Relaxed surfaces of Ba5Ag6C32 (P-3m1)

Miller indices refer to the conventional cell with roughly a = 4.9 Å, c = 29.8 Å. A slab's termination, or an adsorbate's site, needn't be the most stable one. Unless it was free, the lattice is the bulk crystal's, which may come from another functional.

A (01-12) slab (18 Ag, 15 Ba and 96 C atoms), relaxed in r2SCAN+rVV10 with the first 49 atoms held:
129
Lattice="4.9354 0 0 0 30.92 0 0 0 28.0418" pbc="T T F"
Ag 2.468 7.982 11.845
Ag 0 23.16 11.927
C 0 28.013 12.011
C 2.468 28.032 12.008
C 0 17.045 12.204
C 2.468 17.073 12.195
C 1.234 13.68 12.43
C 3.702 13.68 12.43
Ba 0 10.839 12.506
C 1.235 2.711 12.621
C 3.7 2.711 12.621
Ba 0 0 12.659
C 1.235 28.209 12.697
C 3.7 28.209 12.697
Ba 0 20.081 12.812
C 1.234 17.24 12.889
C 3.702 17.24 12.889
C 2.468 13.847 13.123
C 0 13.875 13.115
C 0 2.907 13.307
C 2.468 2.888 13.311
Ag 0 7.76 13.392
Ag 2.468 22.938 13.473
Ba 0 25.807 14.13
C 1.236 28.604 14.068
C 3.7 28.604 14.068
C 1.234 17.635 14.257
C 3.702 17.635 14.257
Ag 2.468 9.386 14.407
C 0 14.24 14.493
C 2.468 14.271 14.484
C 0 3.279 14.681
C 2.468 3.301 14.673
C 2.468 28.822 14.745
C 0 28.8 14.754
C 0 17.83 14.942
C 2.468 17.861 14.933
Ag 0 22.715 15.02
C 1.234 14.466 15.169
C 3.701 14.466 15.169
Ba 2.468 6.295 15.296
C 1.232 3.497 15.358
C 3.703 3.497 15.358
Ag 0 9.164 15.953
Ag 2.468 24.342 16.034
C 0 29.214 16.115
C 2.468 29.194 16.119
C 2.468 18.226 16.311
C 0 18.255 16.303
Ba 2.468 29.742 6.997
Ba 2.468 20.155 7.49
Ba 2.468 9.405 7.795
C 2.468 27.252 7.778
C 0 27.48 7.766
C 2.468 17.776 8.039
C 0 17.99 8.074
C 1.229 27.357 8.492
C 3.706 27.357 8.492
C 1.228 17.552 8.693
C 3.708 17.552 8.693
C 1.234 11.481 8.787
C 3.701 11.481 8.787
C 1.24 0.559 8.864
C 3.696 0.559 8.864
C 0 11.97 9.298
C 2.468 11.964 9.323
Ba 2.468 24.764 9.316
C 0 1.014 9.418
C 2.468 1.013 9.445
Ag 2.468 6.668 9.518
Ag 0 21.945 9.493
C 1.229 27.514 9.94
C 3.706 27.514 9.94
C 1.229 17.105 10.07
C 3.707 17.105 10.07
Ag 0 8.089 10.361
C 0 12.864 10.449
C 2.468 12.813 10.495
C 0 1.882 10.606
C 0 27.658 10.634
C 2.468 27.664 10.626
C 2.468 1.827 10.653
C 0 17.01 10.776
C 2.468 17.001 10.765
Ag 2.468 21.81 10.92
Ba 0 4.989 11.019
C 1.234 13.18 11.093
C 3.701 13.18 11.093
C 1.236 2.194 11.262
C 3.699 2.194 11.262
C 1.233 14.865 16.545
C 3.702 14.865 16.545
C 1.231 3.906 16.725
C 3.704 3.906 16.725
C 1.23 29.467 16.774
C 3.705 29.467 16.774
C 1.23 18.549 16.946
C 3.705 18.549 16.946
Ba 2.468 11.999 16.956
C 0 15.039 17.229
C 2.468 15.068 17.222
Ag 0 24.5 17.281
C 0 4.134 17.39
C 2.468 4.155 17.396
Ag 2.468 8.819 17.364
C 1.228 19.368 18.138
C 3.708 19.368 18.138
C 1.224 30.049 18.106
C 3.712 30.049 18.106
Ag 2.468 25.615 18.407
Ag 0 9.984 18.538
C 0 15.448 18.634
C 2.468 15.451 18.636
C 0 19.95 18.624
C 2.468 19.778 18.692
C 2.468 30.337 18.737
C 0 4.588 18.771
C 2.468 4.696 18.757
C 0 30.327 18.801
Ba 2.468 22.248 18.98
C 1.233 15.629 19.266
C 3.703 15.629 19.266
Ba 2.468 1.923 19.412
C 1.232 4.873 19.442
C 3.703 4.873 19.442
Ag 0 26.072 19.512
Ag 2.468 9.953 19.827
Ba 0 7.04 20.285
Ba 2.468 28.433 20.356

A (11-22) slab (30 Ag, 25 Ba and 160 C atoms), relaxed in r2SCAN+rVV10 with the first 75 atoms held:
215
Lattice="8.5483 0 0 0 30.1219 0 0 0 27.822" pbc="T T F"
Ag 1.425 5.944 11.798
Ag 5.699 20.715 11.75
Ag 7.124 6.576 11.903
Ag 2.849 21.348 11.855
Ag 4.274 7.209 12.008
C 2.137 15.272 12.096
C 3.562 15.27 12.096
C 6.411 15.272 12.097
C 7.836 15.27 12.097
Ba 0 23.256 12.172
C 0.713 1.165 12.253
C 3.561 1.165 12.257
C 4.988 1.164 12.257
C 7.835 1.166 12.254
Ba 1.425 9.105 12.323
C 1.427 25.925 12.615
C 2.849 25.947 12.619
C 5.699 25.944 12.619
C 7.122 25.924 12.615
C 0 11.817 12.774
C 2.849 11.819 12.774
C 4.274 11.788 12.769
C 7.124 11.788 12.769
Ba 0 28.505 13.044
C 0 15.07 13.314
C 1.425 15.1 13.319
C 4.274 15.1 13.319
C 5.699 15.068 13.314
C 2.849 0.943 13.469
C 5.699 0.94 13.469
C 1.427 0.963 13.472
C 7.122 0.962 13.472
Ba 7.124 17.783 13.764
C 0.713 25.721 13.834
C 3.561 25.723 13.831
C 4.987 25.722 13.831
C 7.835 25.723 13.834
Ba 0 3.631 13.915
C 0.713 11.617 13.991
C 2.137 11.615 13.99
C 4.987 11.617 13.991
C 6.411 11.615 13.991
Ag 4.274 19.678 14.079
Ag 5.699 5.54 14.232
Ag 1.425 20.311 14.184
Ag 2.849 6.172 14.338
Ag 7.124 20.943 14.289
Ag 0 6.805 14.443
C 2.137 14.868 14.531
C 3.562 14.866 14.531
C 6.411 14.868 14.531
C 7.836 14.866 14.53
Ba 4.274 22.852 14.606
C 0.713 0.76 14.691
C 3.561 0.762 14.688
C 4.988 0.76 14.688
C 7.835 0.761 14.691
Ba 5.699 8.7 14.757
C 2.848 25.52 15.049
C 5.701 25.521 15.05
C 1.425 25.54 15.053
C 7.124 25.543 15.053
C 0 11.383 15.203
C 2.849 11.383 15.203
C 4.275 11.413 15.208
C 7.123 11.415 15.208
Ba 4.274 28.1 15.478
C 1.425 14.664 15.748
C 4.274 14.666 15.748
C 0 14.695 15.753
C 5.699 14.695 15.753
C 1.425 0.536 15.903
C 7.124 0.539 15.903
C 2.847 0.558 15.907
C 5.701 0.559 15.907
Ba 4.25 29.458 7.617
Ba 8.523 29.663 7.675
Ba 5.699 9.279 7.933
C 2.926 11.643 7.941
C 4.214 11.639 7.914
C 7.181 11.64 7.914
C 8.468 11.644 7.941
Ba 7.108 18.847 8.293
Ba 0.009 4.039 8.513
C 2.812 1.493 8.557
C 5.742 1.465 8.556
C 1.459 1.646 8.573
C 7.089 1.666 8.578
C 0.09 16.63 8.702
C 1.404 16.555 8.73
C 4.298 16.563 8.733
C 5.614 16.624 8.7
C 0.721 11.817 9.085
C 2.127 11.816 9.085
C 4.991 11.88 9.087
C 6.404 11.88 9.087
C 3.596 27.275 9.167
C 4.95 27.284 9.17
Ag 4.255 21.086 9.418
Ba 4.245 24.276 9.409
C 0.677 27.653 9.382
C 7.87 27.65 9.385
Ag 1.345 21.446 9.536
Ag 5.705 6.557 9.598
Ag 2.865 6.899 9.608
Ag 0.015 7.179 9.643
Ag 7.057 21.83 9.629
C 2.145 15.839 9.705
C 3.556 15.843 9.706
C 6.409 16.041 9.737
C 7.84 16.042 9.737
C 3.556 1.417 9.785
C 4.993 1.413 9.785
C 0.72 1.556 9.811
C 7.828 1.567 9.813
C 2.85 11.922 10.314
C 4.273 11.938 10.319
C 7.123 11.937 10.318
C 8.547 11.92 10.314
C 2.848 26.809 10.286
C 5.699 26.807 10.284
C 1.419 26.876 10.316
C 7.128 26.876 10.317
Ba 2.829 18.383 10.697
C 1.419 15.51 10.889
C 4.281 15.511 10.89
C 5.706 15.588 10.902
C 8.542 15.586 10.9
C 2.848 1.319 11.025
C 5.701 1.324 11.026
C 1.428 1.354 11.032
C 7.121 1.357 11.035
Ba 4.272 4.038 11.25
C 0.715 26.285 11.411
C 3.562 26.337 11.434
C 4.986 26.332 11.432
C 7.833 26.285 11.411
C 0.712 11.941 11.548
C 2.136 11.942 11.548
C 4.988 11.917 11.549
C 6.409 11.915 11.549
Ag 8.489 20.116 11.66
Ba 2.793 17.378 16.157
C 0.71 25.337 16.269
C 3.563 25.285 16.269
C 4.985 25.283 16.268
C 7.838 25.334 16.268
Ba 4.264 3.248 16.398
C 4.987 11.123 16.406
C 6.41 11.119 16.405
C 0.708 11.191 16.431
C 2.14 11.197 16.431
Ag 8.474 19.183 16.373
Ag 5.705 19.843 16.435
Ag 1.364 5.024 16.548
Ag 7.144 5.671 16.584
Ag 2.926 20.555 16.637
Ag 4.357 6.421 16.762
C 2.138 14.448 16.968
C 3.562 14.448 16.968
C 6.412 14.43 16.962
C 7.836 14.425 16.961
C 3.562 0.349 17.14
C 0.706 0.366 17.135
C 4.986 0.35 17.14
C 7.843 0.374 17.137
Ba 1.493 8.226 17.246
Ba 0.071 22.291 17.424
C 2.855 25.017 17.482
C 5.694 25.004 17.478
C 1.436 25.075 17.485
C 7.112 25.056 17.478
C 4.297 10.71 17.58
C 7.097 10.698 17.578
C 2.893 10.907 17.626
C 8.502 10.886 17.622
C 0.007 14.188 18.177
C 4.287 14.25 18.189
C 5.693 14.192 18.178
C 1.413 14.256 18.189
C 2.828 0.121 18.355
C 5.721 0.121 18.356
C 1.421 0.157 18.37
C 7.128 0.164 18.372
Ba 8.523 27.634 18.376
C 5.003 9.997 18.581
C 6.385 9.991 18.581
Ag 4.281 18.959 18.619
C 0.796 10.661 18.724
C 2.05 10.672 18.727
Ag 1.426 19.34 18.724
C 3.566 24.582 18.656
C 4.983 24.57 18.652
C 0.707 24.724 18.674
C 7.84 24.707 18.668
Ag 5.712 4.975 18.822
Ag 7.071 19.877 18.841
Ag 2.853 5.361 18.881
Ba 7.182 16.772 18.879
Ag 8.533 5.872 18.966
Ba 0.038 2.721 19.179
C 6.482 13.973 19.331
C 7.768 13.977 19.333
C 2.219 14.114 19.327
C 3.48 14.105 19.324
C 3.644 30.019 19.482
C 4.904 30.019 19.481
C 0.668 30.095 19.579
C 7.882 30.088 19.576
C 1.457 24.036 19.666
C 2.77 24 19.695
C 5.776 23.97 19.685
C 7.088 24.021 19.657
Ba 5.699 7.984 20.083
Ba 4.247 21.782 20.156

A (10-10) slab (18 Ag, 15 Ba and 96 C atoms), relaxed in r2SCAN+rVV10 with the first 47 atoms held:
129
Lattice="4.9354 0 0 0 29.7149 0 0 0 28.6229" pbc="T T F"
C 1.234 13.209 12.175
C 3.701 13.209 12.175
C 1.234 16.506 12.174
C 3.702 16.506 12.174
C 0 2.616 12.885
C 2.468 2.593 12.887
Ag 2.468 7.255 12.887
Ba 2.468 10.459 12.887
C 0 16.504 12.886
C 2.468 16.536 12.887
Ag 2.468 21.819 12.887
C 0 27.1 12.885
C 2.468 27.12 12.887
C 1.236 2.615 13.598
C 3.7 2.615 13.598
C 1.234 13.211 13.599
C 3.701 13.211 13.599
C 1.235 27.099 13.598
C 3.7 27.099 13.598
Ba 0 0 14.311
Ba 0 5.32 14.311
Ag 0 8.537 14.311
C 0 13.179 14.311
C 2.468 13.209 14.311
C 0 16.536 14.311
C 2.468 16.506 14.312
Ag 0 21.177 14.311
Ba 0 24.395 14.311
C 1.235 2.616 15.025
C 3.7 2.616 15.025
C 1.234 16.504 15.024
C 3.701 16.504 15.024
C 1.236 27.1 15.025
C 3.7 27.1 15.025
C 0 2.615 15.738
C 2.468 2.595 15.736
Ag 2.468 7.896 15.736
C 0 13.211 15.737
C 2.468 13.179 15.736
Ba 2.468 19.256 15.736
Ag 2.468 22.46 15.736
C 0 27.099 15.738
C 2.468 27.122 15.736
C 1.234 13.209 16.449
C 3.702 13.209 16.449
C 1.234 16.506 16.448
C 3.701 16.506 16.448
Ba 2.468 0.147 7.257
Ba 2.468 25.405 7.627
Ba 2.468 4.727 8.004
Ba 0 20.755 8.127
Ba 0 10.047 8.358
C 1.233 18.441 8.435
C 3.703 18.441 8.435
C 0 2.327 8.565
C 2.468 2.296 8.626
C 0 27.566 8.578
C 2.468 27.661 8.65
C 2.468 17.939 8.939
C 0 17.93 8.96
Ag 0 6.823 9.146
C 1.221 2.329 9.314
C 3.714 2.329 9.314
C 1.222 27.548 9.329
C 3.714 27.548 9.329
Ag 0 23.83 9.483
C 1.233 12.044 9.558
C 3.702 12.044 9.558
C 2.468 12.438 10.148
C 0 17.112 10.148
C 2.468 17.115 10.132
Ag 2.468 7.669 10.151
C 0 12.438 10.168
Ag 2.468 22.974 10.375
C 1.229 2.433 10.76
C 3.707 2.433 10.76
C 1.235 16.827 10.786
C 3.7 16.827 10.786
C 1.229 27.36 10.766
C 3.707 27.36 10.766
C 0 2.499 11.462
C 2.468 2.496 11.458
C 0 13.029 11.493
C 2.468 13.059 11.469
C 0 27.259 11.465
C 2.468 27.265 11.46
Ag 0 7.97 11.63
Ag 0 22.167 11.665
Ag 0 7.547 16.958
Ag 0 21.745 16.993
C 0 16.686 17.13
C 0 2.455 17.158
C 2.468 2.45 17.163
C 2.468 16.655 17.153
C 0 27.215 17.161
C 2.468 27.219 17.165
C 1.235 12.888 17.837
C 3.7 12.888 17.837
C 1.229 2.355 17.857
C 3.707 2.355 17.857
C 1.229 27.282 17.863
C 3.707 27.282 17.863
Ag 2.468 6.741 18.248
C 0 12.602 18.475
C 2.468 12.6 18.491
C 0 17.277 18.455
C 2.468 17.277 18.474
Ag 2.468 22.045 18.472
Ag 0 5.884 19.14
C 1.233 17.671 19.065
C 3.702 17.671 19.065
C 1.222 2.167 19.294
C 3.714 2.167 19.294
C 1.221 27.386 19.309
C 3.714 27.386 19.309
Ag 0 22.892 19.477
C 0 11.785 19.663
C 2.468 11.776 19.684
C 0 2.149 20.045
C 2.468 2.054 19.972
C 2.468 27.418 19.997
C 0 27.388 20.058
C 1.233 11.274 20.188
C 3.703 11.274 20.188
Ba 0 19.668 20.265
Ba 0 8.96 20.496
Ba 2.468 24.988 20.618
Ba 2.468 4.31 20.996
Ba 2.468 29.568 21.366

A (10-10) slab (30 Ag, 25 Ba and 160 C atoms), relaxed in r2SCAN+rVV10 with the first 47 atoms held:
215
Lattice="4.9354 0 0 0 29.7149 0 0 0 37.1712" pbc="T T F"
C 1.234 13.209 16.449
C 3.702 13.209 16.449
C 1.234 16.506 16.448
C 3.701 16.506 16.448
C 0 2.593 17.161
C 2.468 2.616 17.159
Ag 0 7.255 17.161
Ba 0 10.459 17.161
C 0 16.536 17.161
C 2.468 16.504 17.161
Ag 0 21.819 17.161
C 0 27.12 17.161
C 2.468 27.1 17.159
C 1.232 2.615 17.872
C 3.703 2.615 17.872
C 1.234 13.211 17.873
C 3.702 13.211 17.873
C 1.232 27.099 17.872
C 3.703 27.099 17.872
Ba 2.468 0 18.586
Ba 2.468 5.32 18.586
Ag 2.468 8.537 18.586
C 0 13.209 18.585
C 2.468 13.179 18.586
C 0 16.506 18.586
C 2.468 16.536 18.586
Ag 2.468 21.177 18.586
Ba 2.468 24.395 18.586
C 1.232 2.616 19.299
C 3.703 2.616 19.299
C 1.234 16.504 19.298
C 3.702 16.504 19.298
C 1.232 27.1 19.299
C 3.703 27.1 19.299
C 0 2.595 20.01
C 2.468 2.615 20.012
Ag 0 7.896 20.01
C 0 13.179 20.01
C 2.468 13.211 20.011
Ba 0 19.256 20.01
Ag 0 22.46 20.01
C 0 27.122 20.01
C 2.468 27.099 20.012
C 1.234 13.209 20.723
C 3.701 13.209 20.723
C 1.234 16.506 20.723
C 3.702 16.506 20.723
Ba 2.468 0.667 6.974
Ba 2.468 4.928 7.57
Ba 0 22.004 7.761
C 0 2.796 8.533
Ba 0 9.556 8.458
C 2.468 2.679 8.599
C 0 28.695 8.725
C 2.468 28.674 8.803
Ba 2.468 25.999 8.889
C 1.221 2.683 9.28
C 3.714 2.683 9.28
Ag 0 6.364 9.372
C 1.218 28.55 9.467
C 3.717 28.55 9.467
C 1.244 20.632 9.572
C 3.691 20.632 9.572
C 1.238 11.493 9.757
C 3.697 11.493 9.757
C 0 20.009 9.926
C 2.468 19.993 9.905
Ag 0 24.076 10.248
C 0 11.937 10.32
C 2.468 11.996 10.265
Ag 2.468 7.183 10.371
Ag 2.468 22.713 10.355
C 1.228 2.607 10.725
C 3.707 2.607 10.725
C 0 18.819 10.737
C 2.468 18.822 10.733
C 1.225 28.129 10.858
C 3.71 28.129 10.858
C 1.235 18.314 11.223
C 3.701 18.314 11.223
C 0 2.595 11.433
C 2.468 2.58 11.424
C 2.468 12.779 11.505
C 0 27.879 11.529
C 2.468 27.895 11.521
C 0 12.693 11.558
Ag 0 21.767 11.723
Ag 0 7.672 11.768
C 1.235 12.968 12.202
C 3.7 12.968 12.202
C 1.234 17.459 12.357
C 3.702 17.459 12.357
Ba 2.468 10.177 12.485
C 0 2.59 12.862
C 2.468 2.576 12.856
C 0 27.43 12.885
C 2.468 27.474 12.892
C 0 17.134 12.982
C 2.468 17.123 12.979
Ag 2.468 7.117 13.149
Ag 2.468 21.981 13.086
C 1.238 2.599 13.573
C 3.697 2.599 13.573
C 1.235 13.199 13.612
C 3.7 13.199 13.612
C 1.238 27.285 13.584
C 3.697 27.285 13.584
Ba 0 24.483 13.769
Ba 0 5.294 14.32
C 0 13.223 14.316
C 2.468 13.231 14.32
C 0 16.701 14.333
C 2.468 16.66 14.324
Ag 0 8.503 14.434
Ag 0 21.381 14.453
Ba 0 0.036 14.554
C 1.237 2.632 15.012
C 3.698 2.632 15.012
C 1.233 16.565 15.029
C 3.702 16.565 15.029
C 1.236 27.102 15.013
C 3.7 27.102 15.013
Ba 2.468 19.346 15.572
C 0 2.644 15.729
C 2.468 2.597 15.726
C 0 13.236 15.739
C 2.468 13.212 15.741
C 0 27.066 15.728
C 2.468 27.127 15.728
Ag 2.468 7.891 15.827
Ag 2.468 22.565 15.804
Ag 2.468 21.823 21.344
C 0 2.649 21.443
C 2.468 2.588 21.443
Ag 2.468 7.15 21.367
C 0 16.479 21.432
C 2.468 16.503 21.43
C 0 27.071 21.442
C 2.468 27.118 21.446
Ba 2.468 10.369 21.599
C 1.233 13.15 22.142
C 3.702 13.15 22.142
C 1.236 2.612 22.158
C 3.7 2.612 22.158
C 1.237 27.082 22.159
C 3.698 27.082 22.159
Ba 0 29.679 22.617
Ag 0 8.334 22.718
Ag 0 21.212 22.737
C 0 13.013 22.838
C 2.468 13.055 22.847
C 0 16.492 22.855
C 2.468 16.484 22.851
Ba 0 24.421 22.851
Ba 0 5.232 23.402
C 1.238 2.43 23.587
C 3.697 2.43 23.587
C 1.235 16.516 23.559
C 3.7 16.516 23.559
C 1.238 27.116 23.598
C 3.697 27.116 23.598
Ag 2.468 22.598 24.023
Ag 2.468 7.734 24.085
C 0 12.581 24.189
C 2.468 12.592 24.192
C 2.468 2.241 24.279
C 0 2.285 24.286
C 0 27.125 24.309
C 2.468 27.139 24.315
Ba 2.468 19.538 24.686
C 1.234 12.256 24.815
C 3.702 12.256 24.815
C 1.235 16.747 24.969
C 3.7 16.747 24.969
Ag 0 7.948 25.448
Ag 0 22.042 25.403
C 0 1.836 25.642
C 0 17.021 25.614
C 2.468 1.82 25.65
C 2.468 16.936 25.667
C 0 27.12 25.738
C 2.468 27.135 25.747
C 1.235 11.4 25.948
C 3.701 11.4 25.948
C 1.225 1.586 26.313
C 3.71 1.586 26.313
C 0 10.896 26.434
C 2.468 10.893 26.438
C 1.228 27.108 26.446
C 3.707 27.108 26.446
Ag 2.468 7.002 26.817
Ag 2.468 22.532 26.8
Ag 0 5.639 26.923
C 2.468 17.719 26.906
C 0 17.778 26.851
C 0 9.706 27.246
C 2.468 9.722 27.266
C 1.238 18.222 27.414
C 3.697 18.222 27.414
C 1.244 9.083 27.6
C 3.691 9.083 27.6
C 1.218 1.164 27.704
C 3.717 1.164 27.704
Ag 0 23.351 27.799
C 1.221 27.032 27.891
C 3.714 27.032 27.891
Ba 2.468 3.716 28.282
C 0 1.02 28.446
C 2.468 1.041 28.368
C 0 26.919 28.638
C 2.468 27.036 28.572
Ba 0 20.159 28.714
Ba 0 7.711 29.41
Ba 2.468 24.787 29.602
Ba 2.468 29.048 30.197
